Relaxed crystal structures

Ac3GeSe2 (Immm), relaxed in r2SCAN+rVV10:
{"group": "Immm", "cell": {"a": 4.547, "b": 6.366, "c": 13.521}, "sites": [["Ac", "2a", 0, 0, 0], ["Ac", "4i", 0, 0, 0.3394], ["Ge", "2d", 0.5, 0, 0.5], ["Se", "4j", 0.5, 0, 0.1672]]}

Ac3AsSe2 (Immm), relaxed in r2SCAN+rVV10:
{"group": "Immm", "cell": {"a": 4.478, "b": 6.33, "c": 13.458}, "sites": [["Ac", "2a", 0, 0, 0], ["Ac", "4i", 0, 0, 0.3385], ["As", "2d", 0.5, 0, 0.5], ["Se", "4j", 0.5, 0, 0.1676]]}

Y3GeSe2 (Immm), relaxed in r2SCAN+rVV10:
{"group": "Immm", "cell": {"a": 4.106, "b": 5.781, "c": 12.323}, "sites": [["Y", "2a", 0, 0, 0], ["Y", "4i", 0, 0, 0.3415], ["Ge", "2d", 0.5, 0, 0.5], ["Se", "4j", 0.5, 0, 0.1689]]}

Lu3GeSe2 (Immm), relaxed in r2SCAN+rVV10:
{"group": "Immm", "cell": {"a": 4.02, "b": 5.627, "c": 12.016}, "sites": [["Lu", "2a", 0, 0, 0], ["Lu", "4i", 0, 0, 0.3428], ["Ge", "2d", 0.5, 0, 0.5], ["Se", "4j", 0.5, 0, 0.1695]]}

Zr3Se2S (P-62m), relaxed in r2SCAN+rVV10:
{"group": "P-62m", "cell": {"a": 6.118, "c": 3.561}, "sites": [["Zr", "3f", 0.3223, 0, 0], ["S", "1b", 0, 0, 0.5], ["Se", "2d", "1/3", "2/3", 0.5]]}

Hf3Se2S (P-62m), relaxed in r2SCAN+rVV10:
{"group": "P-62m", "cell": {"a": 6.006, "c": 3.536}, "sites": [["Hf", "3f", 0.3219, 0, 0], ["S", "1b", 0, 0, 0.5], ["Se", "2d", "1/3", "2/3", 0.5]]}

Hf3AsSe2 (P-62m), relaxed in r2SCAN+rVV10:
{"group": "P-62m", "cell": {"a": 6.115, "c": 3.579}, "sites": [["Hf", "3f", 0.328, 0, 0], ["As", "1b", 0, 0, 0.5], ["Se", "2d", "1/3", "2/3", 0.5]]}

Sc3SiSe2 (Immm), relaxed in r2SCAN+rVV10:
{"group": "Immm", "cell": {"a": 3.847, "b": 5.427, "c": 11.678}, "sites": [["Sc", "2a", 0, 0, 0], ["Sc", "4i", 0, 0, 0.3435], ["Si", "2d", 0.5, 0, 0.5], ["Se", "4j", 0.5, 0, 0.169]]}

Hf3BSe2 (P63/mmc), relaxed in r2SCAN+rVV10:
{"group": "P6_3/mmc", "cell": {"a": 3.516, "c": 19.648}, "sites": [["B", "2a", 0, 0, 0], ["Hf", "4f", "1/3", "2/3", 0.0628], ["Se", "4f", "1/3", "2/3", 0.6596], ["Hf", "2c", "1/3", "2/3", 0.25]]}

Y3SiSe2 (Immm), relaxed in r2SCAN+rVV10:
{"group": "Immm", "cell": {"a": 4.093, "b": 5.767, "c": 12.336}, "sites": [["Y", "2a", 0, 0, 0], ["Y", "4i", 0, 0, 0.3429], ["Si", "2d", 0.5, 0, 0.5], ["Se", "4j", 0.5, 0, 0.1694]]}

Lu3GaSe2 (Immm), relaxed in r2SCAN+rVV10:
{"group": "Immm", "cell": {"a": 3.898, "b": 5.66, "c": 12.338}, "sites": [["Lu", "2a", 0, 0, 0], ["Lu", "4i", 0, 0, 0.3386], ["Ga", "2d", 0.5, 0, 0.5], ["Se", "4j", 0.5, 0, 0.1705]]}

Lu3GaSe2 (I4/mmm), relaxed in r2SCAN:
{"group": "I4/mmm", "cell": {"a": 3.998, "c": 17.4}, "sites": [["Ga", "2a", 0, 0, 0], ["Lu", "2b", 0, 0, 0.5], ["Lu", "4e", 0, 0, 0.1583], ["Se", "4e", 0, 0, 0.3255]]}
